Relaxed structures: amorphous Sb35As20Se45

A learned potential made each cell by melting and quenching, and DFT then relaxed it at 0 K.

A cell of the glass, with its volume free (As20Sb34Se44), relaxed in r2SCAN+rVV10:
98
Lattice="14.3426 0 0 0 14.3426 0 0 0 14.3426" pbc="T T T"
Se 6.416 3.712 0.432
Sb 8.227 6.266 0.448
Se 1.724 2.865 0.478
Sb 13.864 8.461 0.579
Se 11.914 11.961 0.73
Sb 3.4 6.126 1.264
Se 8.781 8.836 1.289
Se 4.538 12.691 1.529
Se 8.075 12.121 1.703
Se 2.047 8.224 1.792
Se 10.046 0.946 2.129
Sb 12.02 3.17 2.294
Se 13.865 5.372 2.254
Sb 6.491 14.133 2.434
Se 5.21 9.265 2.599
Sb 1.824 4.136 2.729
As 6.719 5.926 2.651
Sb 10.402 12.763 2.708
Se 0.155 0.463 2.807
Se 10.221 4.916 2.868
Sb 7.613 3.445 3.049
Se 5.014 2.528 3.554
Sb 7.605 9.623 3.614
Sb 13.788 12.545 3.813
Sb 2.586 0.106 3.943
Sb 12.15 7.861 4.056
As 8.087 7.048 4.344
Se 10.878 10.022 4.619
Sb 3.865 8.675 4.797
Se 1.793 12.061 4.794
Se 5.765 13.21 4.762
Se 4.375 6.098 5.029
Sb 10.371 6.006 5.469
Sb 13.573 2.247 5.817
Se 7.503 3.906 5.804
Se 10.958 2.415 5.873
As 5.438 2.584 5.917
Sb 0.97 6.318 5.944
Se 13.867 8.484 5.941
Sb 10.298 14.228 5.873
As 6.925 0.515 6.082
Se 2.419 1.448 6.144
Se 12.839 13.382 6.148
Se 5.925 9.325 6.219
Sb 6.516 6.644 6.464
Se 13.256 4.806 6.64
Se 8.646 11.407 6.727
Sb 10.784 9.974 7.252
Se 9.662 7.71 7.635
Se 2.907 10.453 7.91
Sb 1.218 13.877 7.928
As 6.163 13.719 8.141
Se 2.266 6.73 8.151
Se 13.634 1.488 8.384
As 8.726 1.989 8.638
As 10.063 14.248 8.555
As 8.27 12.549 8.811
Sb 5.161 10.467 9.225
Sb 1.254 8.9 9.266
Sb 0.732 3.49 9.374
Se 14.242 11.978 9.409
Sb 5.003 2.931 9.453
Sb 10.936 4.738 9.532
Se 2.819 0.375 9.81
Se 6.977 4.707 9.817
As 6.819 0.975 9.862
Se 4.884 7.984 9.947
As 9.91 2.545 10.733
Sb 7.304 7.556 10.903
As 13.135 4.335 11.042
Sb 11.681 8.214 11.048
Se 11.186 11.587 10.978
Se 13.893 6.644 11.149
As 3.681 11.769 11.11
Se 13.183 0.745 11.501
Sb 1.311 1.64 11.584
Se 10.237 6.139 11.613
Se 7.683 10.141 11.615
As 8.13 3.9 11.796
As 2.284 8.269 11.776
Sb 13.503 12.435 11.786
Se 4.487 3.062 11.982
Se 5.459 13.006 12.126
As 3.858 9.933 12.696
As 0.513 9.737 12.816
As 6.587 2.214 12.92
Se 9.347 14.205 12.854
As 6.12 7.038 13.289
Sb 9.957 11.491 13.274
Sb 1.86 5.074 13.378
Se 11.296 8.742 13.522
Se 1.742 13.172 13.496
Sb 6.487 9.62 13.912
Sb 4.032 14.322 13.903
Sb 11.415 0.666 14.128
Se 11.286 3.32 14.144
As 13.75 5.921 14.138
As 2.166 10.848 14.31

A cell of the glass, with its volume free (As20Sb36Se46), relaxed in r2SCAN+rVV10:
102
Lattice="14.5893 0 0 0 14.5893 0 0 0 14.5893" pbc="T T T"
As 0.025 2.166 0.104
Se 12.017 13.994 0.258
Sb 3.54 10.84 0.488
Sb 5.419 5.79 0.644
As 10.667 7.842 0.555
Se 1.491 9.19 0.596
Sb 13.273 11.715 0.562
Sb 8.925 13.273 0.828
Se 0.952 12.949 1.073
As 3.305 3.607 1.3
Se 6.314 13.262 1.271
As 2.032 1.486 1.418
As 1.552 5.322 1.384
Sb 8.379 9.022 1.389
Sb 6.476 2.042 1.555
Se 13.378 2.699 2.08
Sb 12.7 6.921 2.06
Se 7.063 4.54 2.213
Se 8.905 1.531 2.378
Se 4.603 7.636 2.399
Se 9.82 10.831 2.76
As 0.155 4.37 3.215
Se 13.216 9.086 3.342
Sb 6.615 11.944 3.518
Se 5.031 1.616 3.725
As 3.886 3.774 3.712
Se 8.288 7.535 3.783
Sb 10.998 5.802 4.106
Se 13.848 14.139 4.143
Se 4.203 12.672 4.179
As 1.727 2.69 4.253
Sb 11.292 13.77 4.314
Sb 5.792 6.906 4.564
Se 1.852 9.192 4.702
As 1.308 6.821 4.807
Sb 0.689 11.998 4.897
Sb 8.254 1.612 4.962
Sb 9.212 9.71 5.039
Se 8.03 13.468 5.158
Sb 11.726 8.296 5.434
Se 10.749 1.362 5.669
Se 5.696 9.265 5.707
Sb 12.841 4.496 5.894
Se 8.697 4.502 6.142
Se 3.174 6.313 6.229
Se 11.206 11.924 6.218
As 4.341 13.589 6.416
As 14.147 6.736 6.582
Se 1.617 3.067 6.651
As 1.259 0.7 6.827
Sb 3.354 8.978 6.89
Sb 13.507 10.865 6.865
As 2.572 11.952 6.953
As 13.452 0.27 7.372
Sb 6.567 12.261 7.507
Se 6.605 1.513 7.689
Sb 6.538 4.129 7.702
Sb 10.706 4.747 7.922
Se 10.143 7.326 7.983
Sb 0.904 5.742 8.67
Sb 6.837 9.127 8.848
Se 2.403 0.5 8.942
Sb 13.808 12.839 9.026
Sb 13.002 2.22 9.075
Se 4.964 7.226 9.077
As 1.907 12.77 9.212
Se 10.204 13.78 9.245
Sb 12.289 8.07 9.344
Se 1.22 8.261 9.365
Se 5.125 10.967 9.452
As 10.435 1.599 9.693
Se 4.157 3.898 9.736
As 7.845 13.289 9.735
Se 7.906 4.625 9.825
Se 13.09 5.65 9.796
Sb 7.021 1.181 10.274
Sb 3.367 8.438 10.85
Se 4.981 14.513 11.108
Se 7.994 9.123 11.19
Sb 5.767 5.302 11.251
Se 13.798 1.329 11.384
Sb 3.583 2.317 11.873
As 11.461 1.746 12.023
Se 10.508 5.887 11.979
As 1.718 4.561 12.124
Sb 11.268 8.364 12.101
Sb 6.827 11.077 12.439
Sb 10.957 13.76 12.404
Se 13.689 11.469 12.594
Se 3.038 6.497 12.672
Sb 0.768 9.37 12.72
Se 3.154 11.776 12.689
Se 5.742 3.258 13.001
Se 13.589 7.538 13.034
Sb 1.471 13.672 13.229
Se 8.565 14.571 13.15
Se 5.301 9.335 13.777
Se 7.465 6.867 13.893
Se 9.066 10.976 13.947
As 0.182 4.544 14.078
Se 3.447 0.491 14.325
Sb 9.63 5.506 14.419

A cell of the glass, with its volume free (As20Sb34Se44), relaxed in r2SCAN+rVV10:
98
Lattice="14.3535 0 0 0 14.3535 0 0 0 14.3535" pbc="T T T"
Sb 8.488 2.937 0.25
Sb 4.529 3.535 0.429
Sb 11.47 5.612 0.45
Se 4.248 12.681 0.526
Sb 13.291 12.272 0.803
Sb 5.852 7.103 0.918
As 0.067 9.083 0.912
Se 0.998 0.942 1
Se 2.633 6.67 0.996
Se 12.113 9.92 0.953
Sb 3.841 10.158 1.064
Se 7.763 12.207 1.099
Se 8.475 7.279 1.189
Sb 0.926 4.739 1.658
Sb 9.877 13.523 1.92
Sb 13.019 1.175 2.225
Sb 6.005 13.755 2.16
As 13.324 6.499 2.294
Se 10.302 4.128 2.983
Se 6.496 4.338 3.033
Se 5.196 9.199 3.062
Se 8.764 0.953 3.372
Sb 8.51 5.988 3.441
Se 2.038 11.326 3.375
Sb 2.176 13.881 3.559
Sb 3.583 6.482 3.904
Sb 7.742 10.324 3.903
Se 1.953 4.451 4.044
As 12.261 5.089 4.038
Se 13.357 2.929 4.129
Se 14.042 14.121 4.302
Se 1.737 8.179 4.473
Se 6.219 12.333 4.554
Se 9.96 11.91 4.722
Sb 4.921 3.407 5.056
Sb 3.845 11.013 5.562
Sb 13.485 10.745 5.725
Sb 8.802 14.008 5.748
Se 3.305 13.584 5.933
Se 4.32 5.6 6.346
Se 12.847 8.252 6.277
Sb 7.358 6.705 6.421
Se 7.216 9.358 6.367
Se 6.898 2.765 6.605
Se 9.972 6.357 6.728
As 11.244 0.34 6.784
Sb 0.972 7.665 6.92
As 10.842 2.781 7.008
As 1.484 10.3 6.961
Se 2.972 2.481 7.45
Sb 10.274 10.159 7.538
Sb 13.372 3.525 7.575
Sb 1.368 0.415 8.014
Se 12.448 11.588 7.964
Se 5.118 11.914 8.039
As 8.75 12.259 8.231
Sb 5.37 1.463 8.282
Se 3.918 8.389 8.679
Se 7.027 6.211 8.933
Se 12.78 5.625 9.021
As 10.444 13.911 8.994
As 8.486 1.088 9.13
As 9.816 3.173 9.204
As 1.352 11.214 9.184
Sb 9.659 6.076 9.266
Se 13.904 1.83 9.482
Se 10.829 8.716 9.759
Se 2.323 5.365 9.936
Sb 3.883 10.718 9.884
Se 2.903 14.21 10.093
Se 7.122 9.387 10.167
Sb 0.339 9.017 10.303
As 5.513 3.159 10.441
As 3.013 3.138 10.473
Sb 7.422 11.959 10.557
Sb 4.038 7.037 10.922
As 13.857 12.79 11.004
Se 8.265 0.563 11.44
As 10.99 2.758 11.384
Sb 13.116 4.482 11.436
Sb 5.664 0.844 11.821
Sb 9.117 9.035 11.757
As 1.681 13.484 12.038
As 2.257 8.684 12.125
As 13.417 10.6 12.068
Se 9.499 11.551 12.121
Se 9.2 4.081 12.315
Se 12.155 6.748 12.421
Sb 0.316 1.335 12.867
Se 2.641 3.089 12.93
Se 12.581 13.721 12.927
Se 5.958 5.111 13.366
Sb 0.656 7.045 13.488
Se 5.653 9.099 13.658
As 0.83 10.956 13.781
Se 10.015 0.872 14.271
As 6.212 1.506 14.325
Se 12.671 3.406 14.31

A cell of the glass, with its volume free (As20Sb36Se46), relaxed in r2SCAN+rVV10:
102
Lattice="14.4385 0 0 0 14.4385 0 0 0 14.4385" pbc="T T T"
As 1.161 7.248 0.158
Sb 13.528 1.592 0.415
Sb 9.643 0.186 0.688
Se 11.033 2.393 0.744
Se 7.272 6.289 0.777
Sb 9.337 7.845 0.803
Se 12.714 9.8 0.838
Se 3.182 4.136 1.211
Se 8.096 10.102 1.236
Sb 0.668 5.138 1.71
Se 0.466 12.82 1.738
Se 11.404 12.983 1.742
Se 5.519 1.083 1.889
Se 12.44 6.552 1.889
Sb 2.067 9.07 1.98
Sb 2.874 0.888 2.076
Sb 7.741 3.957 2.219
Se 4.295 7.696 2.381
Se 14.182 1.93 2.927
Sb 2.897 12.661 3.206
As 11.902 3.684 3.391
Sb 6.638 9.963 3.388
Se 8.782 1.503 3.462
As 9.894 7.585 3.469
Sb 10.624 11.163 3.526
Sb 3.552 4.6 3.717
As 9.73 5.113 3.72
Sb 13.717 13.801 3.749
Se 13.604 10.273 3.808
Se 8.146 12.118 4.1
Se 6.108 4.582 4.164
Sb 5.683 1.369 4.524
Sb 12.994 7.701 4.502
As 10.882 1.718 4.581
Se 3.129 2.151 4.696
Se 1.203 7.352 4.682
Se 7.841 8.102 4.71
Se 5.107 13.238 4.88
Se 13.213 4.551 5.259
Se 1.437 13.401 5.262
As 3.631 9.946 5.675
Se 11.226 12.397 5.772
As 8.779 4.81 5.975
Sb 14.018 10.807 6.338
As 1.592 8.912 6.513
As 10.069 2.788 6.618
Sb 8.795 11.729 6.664
Se 12.416 8.804 6.972
Se 3.507 5.317 7.136
Se 13.374 0.926 7.17
As 10.499 6.171 7.165
Sb 3.677 12.199 7.177
Se 8.611 14.24 7.164
As 11.981 4.192 7.331
Sb 5.221 8.681 7.498
Se 6.289 2.654 7.687
Se 5.985 11.136 8.015
Sb 6.299 0.195 8.331
Se 2.662 1.625 8.451
Sb 0.322 2.991 8.534
Sb 1.812 6.664 8.626
Se 1.648 11.267 8.971
Sb 4.175 3.762 9.212
Se 8.415 8.652 9.161
Sb 11.974 0.385 9.261
Sb 9.024 5.652 9.335
Sb 13.612 8.772 9.595
As 3.63 8.406 9.713
Sb 11.239 10.564 9.657
Se 10.115 3.202 9.818
Se 13.049 12.502 9.979
Se 12.793 6.401 10.265
Se 1.73 4.663 10.459
Sb 8.199 12.035 10.505
Sb 1.726 0.026 10.553
As 5.244 6.764 10.578
Se 4.144 13.167 10.586
Se 7.585 0.177 10.685
Se 13.67 1.894 10.671
As 10.614 6.821 11.223
Sb 2.578 10.827 11.393
Sb 7.37 8.26 11.462
Se 7.18 4.504 11.562
As 4.661 2.117 11.84
Se 6.414 10.665 11.895
Se 0.137 9.466 12.111
Sb 9.301 3.183 12.235
As 10.697 10.082 12.254
As 2.337 1.761 12.547
Sb 5.43 14.098 12.654
Sb 3.845 6.192 12.802
Se 10.827 14.096 12.793
As 9.398 12.133 12.877
Se 1.301 12.81 12.909
Se 10.714 5.247 13.02
Sb 12.911 11.293 13.118
Sb 5.597 3.972 13.586
As 2.969 14.234 13.883
Se 14.199 3.963 14.043
As 13.169 7.667 14.301
Sb 5.2 8.284 14.415
Se 3.388 10.267 14.434

A cell of the glass, with its volume free (As20Sb34Se44), relaxed in r2SCAN+rVV10:
98
Lattice="14.2649 0 0 0 14.2649 0 0 0 14.2649" pbc="T T T"
As 7.978 12.116 0.3
As 9.481 3.581 0.554
Sb 10.159 13.691 0.808
Sb 4.43 0.248 1.031
Sb 7.207 4.839 1.106
Se 10.181 9.24 1.093
Sb 11.407 6.967 1.152
Se 12.462 1.894 1.295
Se 0.461 8.2 1.617
Se 2.705 12.481 1.681
Se 5.489 3.091 1.867
Se 1.774 1.939 2.072
Sb 0.362 4.182 2.149
Sb 14.101 0.156 2.544
Se 8.834 0.872 2.529
Sb 12.444 10.445 2.556
Sb 5.825 10.657 2.767
Sb 10.644 2.751 2.919
Se 2.668 5.245 2.874
Se 6.319 8.125 2.894
Se 11.096 12.603 3.02
Se 9.918 5.994 3.223
Sb 2.464 7.775 3.265
Se 5.426 14.045 3.405
Sb 8.825 8.605 3.846
Sb 12.494 6.609 4.186
Sb 3.144 12.974 4.222
Se 7.922 11.37 4.299
Sb 6.294 2.635 4.444
Se 0.031 11.658 4.431
Se 13.445 3.623 4.521
Se 6.965 5.137 4.821
Se 4.12 10.601 4.773
Se 11.54 9.25 5.028
Sb 0.274 1.204 5.202
As 0.762 7.563 5.382
Se 3.932 2.985 5.475
Sb 4.517 5.49 5.819
Sb 12.241 12.158 5.959
Se 10.13 3.067 6.427
Se 8.158 7.978 6.392
Se 12.43 0.485 6.49
As 1.583 5.603 6.623
Sb 6.776 10.93 6.642
Se 11.883 6.244 6.702
As 1.45 9.542 6.806
Se 6.135 13.497 6.787
Sb 8.875 0.758 6.97
Sb 13.54 4.323 7.311
Sb 10.152 9.219 7.427
As 8.345 4.295 7.477
Se 6.884 2.379 7.555
Se 9.047 11.518 7.861
Se 3.214 8.464 8.025
Se 5.448 5.651 8.306
As 13.658 9.409 8.295
Se 13.373 11.806 8.292
As 1.795 6.716 8.799
Se 3.43 11.855 8.763
Sb 1.75 0.034 8.971
Se 3.991 1.273 9.21
Sb 5.407 13.391 9.365
Se 9.57 0.545 9.512
Sb 11.518 2.42 9.534
As 3.51 5.093 9.648
Se 0.711 2.46 9.74
As 9.283 3.996 9.82
Sb 11.771 7.162 9.773
Se 13.101 4.988 10.009
Se 6.199 10.101 10.021
Se 9.296 6.354 10.238
As 0.426 9.965 10.55
Sb 8.349 9.574 11.347
As 1.493 12.88 11.307
Sb 7.642 2.495 11.38
Sb 3.965 10.301 11.409
As 6.36 6.43 11.506
As 3.911 6.687 11.539
As 12.5 10.548 11.691
Se 12.282 14.088 11.876
As 0.757 7.956 12.014
As 11.827 2.174 12.192
Sb 1.112 2.364 12.303
Se 3.682 12.849 12.274
Se 3.715 2.621 12.381
Se 9.036 11.831 12.42
Sb 12.409 7.987 12.508
As 6.38 4.389 12.879
As 9.525 1.752 13.135
Se 0.864 4.745 13.292
Sb 0.107 13.743 13.448
Se 10.232 5.475 13.55
Sb 7.116 8.106 13.499
Sb 3.567 4.902 13.591
Se 5.002 9.519 13.791
Se 6.502 13.852 13.784
Sb 1.427 9.723 13.946
As 13.436 11.206 13.895

A cell of the glass, with its volume free (As20Sb36Se46), relaxed in r2SCAN+rVV10:
102
Lattice="14.3991 0 0 0 14.3991 0 0 0 14.3991" pbc="T T T"
Se 10.267 10.646 0.138
Sb 8.809 13.484 0.137
As 4.12 3.923 0.188
Sb 13.09 6.218 0.425
Sb 6.723 7.068 0.454
Sb 4.434 1.25 0.695
Se 12.733 13.133 0.723
Sb 4.999 10.852 1.005
Se 10.93 1.705 1.27
Se 1.913 1.537 1.416
As 7.562 3.733 1.509
Sb 0.175 11.294 1.462
Se 1.344 5.709 1.709
Se 3.394 12.784 1.69
Se 4.65 7.472 1.955
Se 12.982 9.14 1.97
As 8.397 5.942 2.275
Se 7.865 9.47 2.276
Se 2.152 9.463 2.73
Sb 13.386 0.093 2.811
Se 12.191 5.429 2.759
Se 7.775 14.044 2.853
Sb 0.036 4.079 3.16
Sb 4.929 5.129 3.176
Sb 9.415 1.634 3.38
Se 4.893 2.078 3.481
Sb 10.103 9.022 3.645
Se 10.995 11.426 3.573
Sb 0.191 7.987 3.692
Se 0.184 12.445 3.835
Se 5.21 11.305 4.02
Sb 6.408 8.669 4.323
As 7.184 5.91 4.406
Se 11.345 0.271 4.643
As 2.817 2.296 4.822
Sb 5.833 0.008 4.856
Sb 2.862 10.562 5.003
As 3.385 4.688 5.395
As 1.002 5.306 5.46
Sb 9.598 12.354 5.535
Se 3.459 8.058 5.722
Se 14.152 9.499 5.841
As 8.613 9.706 5.751
Sb 9.947 4.266 6.135
Se 10.982 6.648 6.056
Se 7.578 1.445 6.214
Se 3.735 1.073 6.691
Se 0.637 3.38 6.883
Se 14.2 13.927 7.228
Sb 5.805 3.054 7.274
Se 11.261 11.616 7.394
Sb 14.286 7.594 7.607
Se 11.797 3.128 7.663
Sb 9.79 8.282 7.741
As 10.447 1.144 7.832
Sb 7.122 7.103 7.833
Se 5.993 10.198 7.83
Sb 5.964 12.804 7.775
As 8.039 4.598 7.953
Sb 2.796 7.917 8.238
Se 2.196 11.151 8.196
As 3.994 5.566 8.484
Se 8.303 13.113 8.717
Sb 12.179 13.625 8.795
Sb 2.086 3.587 9.108
Sb 1.67 13.602 9.063
Se 13.208 9.232 9.382
Sb 4.216 10.38 9.738
Se 5.73 2.421 9.78
Se 10.841 5.939 9.912
As 9.552 1.863 10.079
Se 4.773 13.011 10.079
Se 0.519 5.461 10.192
Se 0.166 1.737 10.355
Sb 8.725 4.556 10.536
Se 7.055 7.258 10.47
Sb 7.4 0.308 10.715
Sb 0.803 10.021 10.899
Sb 4.956 5.642 10.988
Se 0.336 12.596 11.113
Sb 12.748 3.377 11.192
As 10.232 9.292 11.169
Se 11.102 1.292 11.779
As 11.608 7.332 11.814
Se 9.176 12.783 11.872
Se 3.477 7.459 12.127
As 7.376 11.137 12.054
As 2.964 3.612 12.429
Sb 11.789 11.132 12.422
Sb 1.478 5.824 12.64
Se 3.471 0.23 12.68
Se 13.846 9.6 13.124
Sb 1.188 1.716 13.23
As 8.751 9.354 13.152
Se 3.335 10.815 13.165
Se 7.599 1.322 13.57
Se 13.418 3.61 13.772
As 6.396 4.503 13.827
Se 10.523 6.547 13.816
As 6.403 12.546 13.832
As 2.259 12.791 13.914
Sb 9.435 3.156 14.11
